Relaxed structures: TiNi12

In TiNi12, one Ni atom in 24 (12-fold site) was replaced by Al or Co. All runs used one cell of 26 atoms, in which the atoms and the lattice relaxed.

TiNi12 (I4/mmm), spin-polarized, relaxed in r2SCAN:
{"group": "I4/mmm", "cell": {"a": 7.967, "c": 4.593}, "sites": [["Ni", "8f", 0.25, 0.25, 0.25], ["Ni", "8i", 0, 0.3503, 0], ["Ni", "8j", 0, 0.213, 0.5], ["Ti", "2a", 0, 0, 0]]}

Al substituting for Ni (12-fold site) in TiNi12 (I4/mmm), 1 in 24, spin-polarized, relaxed in r2SCAN:
26
Lattice="4.0014 3.9879 2.3028 4.0014 -3.9879 2.3028 4.0009 -3.9879 -6.9078" pbc="T T T"
Ti 4.138 -3.988 -6.817
Ni 5.98 -5.954 -5.76
Ni 5.98 -2.022 -5.76
Ni 7.966 -5.206 -4.611
Ni 5.714 -3.988 -4.571
Ni 7.966 -2.77 -4.611
Ni 3.986 -2.3 -4.604
Ni 5.983 -1.99 -3.449
Ti 4.139 -3.988 -2.384
Ni 6.837 -3.988 -2.291
Ni 9.223 -3.988 -2.309
Ni 7.987 -1.688 -2.302
Ni 3.99 -1.201 -2.297
Ni 6.271 0 -2.298
Ni 1.985 -1.973 -1.158
Ni 5.988 -1.998 -1.154
Ni 9.985 -1.998 -1.146
Ni 5.715 -3.988 -0.026
Ni 7.991 -2.787 0.006
Ni 3.987 -2.309 -0.002
Ni 2.835 0 -0.014
Ni 5.212 0 0.006
Ni 5.986 -2.015 1.145
Ni 9.989 -1.99 1.149
Ni 7.988 -1.679 2.301
Al 6.228 0 2.305

Al substituting for Ni (12-fold site) in TiNi12 (I4/mmm), 1 in 24, spin-polarized, relaxed in PBEsol:
26
Lattice="3.9896 3.9781 2.2893 3.9896 -3.9781 2.2893 3.9898 -3.9781 -6.8682" pbc="T T T"
Ti 4.141 -3.978 -6.764
Ni 5.961 -2.011 -5.727
Ni 7.94 -5.195 -4.586
Ni 5.689 -3.978 -4.551
Ni 7.94 -2.761 -4.586
Ni 3.974 -2.284 -4.577
Ni 5.965 -1.988 -3.427
Ni 9.951 -1.967 -3.437
Ti 4.14 -3.978 -2.389
Ni 6.813 -3.978 -2.284
Ni 9.196 -3.978 -2.283
Ni 7.964 -1.694 -2.288
Ni 3.977 -1.201 -2.281
Ni 6.266 0 -2.29
Ni 1.974 -1.964 -1.148
Ni 5.97 -1.989 -1.145
Ni 9.955 -1.99 -1.137
Ni 5.701 -3.978 -0.033
Ni 7.966 -2.777 0.008
Ni 3.973 -2.301 -0.002
Ni 2.824 0 -0.008
Ni 5.204 0 -0.007
Ni 5.963 -2.014 1.141
Ni 9.96 -1.989 1.144
Ni 7.963 -1.677 2.287
Al 6.21 0 2.286

Co substituting for Ni (12-fold site) in TiNi12 (I4/mmm), 1 in 24, spin-polarized, relaxed in r2SCAN:
26
Lattice="3.9892 3.9901 2.2928 3.9892 -3.9901 2.2928 3.9902 -3.9901 -6.8801" pbc="T T T"
Ni 7.968 -5.189 -4.587
Ni 5.694 -3.99 -4.577
Ni 7.968 -2.791 -4.587
Ni 3.983 -2.306 -4.591
Ni 9.969 -5.985 -3.442
Ni 5.974 -1.992 -3.439
Ni 9.969 -1.995 -3.442
Ti 4.042 -3.99 -2.305
Ni 6.792 -3.99 -2.288
Ni 9.178 -3.99 -2.324
Ni 7.972 -1.685 -2.298
Ni 3.981 -1.196 -2.292
Ni 6.255 0 -2.296
Ni 1.995 -1.992 -1.145
Ni 5.978 -1.991 -1.147
Ni 9.963 -1.998 -1.147
Ni 5.978 1.991 -1.147
Ni 5.685 -3.99 -0.015
Ni 7.97 -2.794 0
Ni 3.987 -2.295 0.005
Ti 0.049 0 0.012
Ni 2.815 0 -0.008
Ni 5.2 0 0.028
Ni 5.984 -1.998 1.148
Ni 7.976 -1.695 2.298
Co 6.259 0 2.292

Co substituting for Ni (12-fold site) in TiNi12 (I4/mmm), 1 in 24, spin-polarized, relaxed in PBEsol:
26
Lattice="3.9744 3.9764 2.2815 3.9744 -3.9764 2.2815 3.9739 -3.9764 -6.8437" pbc="T T T"
Ni 3.969 -2.28 -4.562
Ni 5.658 -3.976 -4.55
Ni 5.956 -1.984 -3.421
Ti 4.02 -3.976 -2.31
Ni 6.761 -3.976 -2.282
Ni 9.151 -3.976 -2.308
Ni 7.943 -1.696 -2.281
Ni 3.972 -1.198 -2.271
Ni 6.25 0 -2.281
Ni 5.955 -1.981 -1.138
Ni 9.931 -1.993 -1.14
Ni 5.955 1.981 -1.138
Ni 5.716 -3.976 -0.014
Ni 7.947 -2.778 0.011
Ni 3.965 -2.355 0
Ti 0.052 0 0.03
Ni 2.802 0 0
Ni 5.177 0 0.028
Ni 1.984 -1.983 1.137
Ni 5.955 -1.994 1.143
Ni 1.984 1.983 1.137
Ni 5.955 1.994 1.143
Ni 7.939 -1.621 2.282
Ni 3.962 -1.198 2.272
Co 6.181 0 2.281
Ni 3.962 1.198 2.272
